Relaxed crystal structures

Sr2ZnUO6 (P21/c), relaxed in r2SCAN:
{"group": "P2_1/n", "cell": {"a": 5.797, "b": 5.836, "c": 8.185, "beta": 89.75}, "sites": [["U", "2a", 0, 0, 0], ["Zn", "2d", 0, 0, 0.5], ["Sr", "4e", 0.0078, 0.5356, 0.2516], ["O", "4e", -0.0758, -0.019, 0.2479], ["O", "4e", 0.2094, 0.284, 0.0409], ["O", "4e", 0.2849, -0.2096, 0.0382]]}

Sr2InAsO6 (P21/c), relaxed in r2SCAN:
{"group": "P2_1/n", "cell": {"a": 5.612, "b": 5.566, "c": 7.875, "beta": 90.23}, "sites": [["As", "2a", 0, 0, 0], ["In", "2d", 0, 0, 0.5], ["Sr", "4e", 0.0027, 0.5125, 0.2491], ["O", "4e", -0.0526, -0.0037, 0.2312], ["O", "4e", 0.2121, 0.2507, 0.0275], ["O", "4e", 0.2477, -0.215, 0.0279]]}

Sr2AgReO6 (P21/c), relaxed in r2SCAN:
{"group": "P2_1/n", "cell": {"a": 5.726, "b": 6.129, "c": 7.976, "beta": 88.55}, "sites": [["Re", "2a", 0, 0, 0], ["Ag", "2d", 0, 0, 0.5], ["Sr", "4e", 0.0162, 0.5652, 0.2521], ["O", "4e", -0.1013, -0.0434, 0.2239], ["O", "4e", 0.1524, 0.2595, 0.0607], ["O", "4e", 0.2725, -0.1602, 0.0417]]}

Sr2HgTeO6 (P21/c), relaxed in r2SCAN:
{"group": "P2_1/n", "cell": {"a": 5.98, "b": 6.262, "c": 7.719, "beta": 89.01}, "sites": [["Te", "2a", 0, 0, 0], ["Hg", "2d", 0, 0, 0.5], ["Sr", "4e", 0.0107, 0.558, 0.2501], ["O", "4e", -0.1035, -0.0482, 0.2429], ["O", "4e", 0.1529, 0.2599, 0.0568], ["O", "4e", 0.2679, -0.1585, 0.0419]]}

Sr2AuReO6 (P21/c), relaxed in r2SCAN:
{"group": "P2_1/n", "cell": {"a": 6.6, "b": 6.711, "c": 7.326, "beta": 86.76}, "sites": [["Re", "2a", 0, 0, 0], ["Au", "2d", 0, 0, 0.5], ["Sr", "4e", -0.0397, 0.5604, 0.2504], ["O", "4e", -0.095, -0.0629, 0.2523], ["O", "4e", 0.0145, 0.2677, 0.0525], ["O", "4e", 0.2673, -0.0304, 0.0535]]}

Sr2AgTcO6 (P21/c), relaxed in r2SCAN:
{"group": "P2_1/n", "cell": {"a": 5.696, "b": 6.099, "c": 7.924, "beta": 88.77}, "sites": [["Tc", "2a", 0, 0, 0], ["Ag", "2d", 0, 0, 0.5], ["Sr", "4e", 0.0158, 0.5661, 0.2514], ["O", "4e", -0.0987, -0.04, 0.2264], ["O", "4e", 0.1557, 0.2618, 0.0579], ["O", "4e", 0.2736, -0.162, 0.0418]]}
